Relaxed surfaces of PLa3Ru2Zn2 (I4/mmm)

Miller indices refer to the conventional cell with roughly a = 4.2 Å, c = 21.3 Å. A slab's termination, or an adsorbate's site, needn't be the most stable one. Unless it was free, the lattice is the bulk crystal's, which may come from another functional.

A (001) slab (3 La, 1 P, 2 Ru and 2 Zn atoms), relaxed in PBEsol with the first 4 atoms held:
8
Lattice="4.0385 0 0 0 4.0385 0 0 0 23.39" pbc="T T F"
La 0 0 10.754
Ru 2.019 2.019 11.445
Zn 2.019 0 13.162
Zn 0 2.019 13.162
P 0 0 7.802
La 2.019 2.019 8.011
Ru 0 0 14.84
La 2.019 2.019 15.576
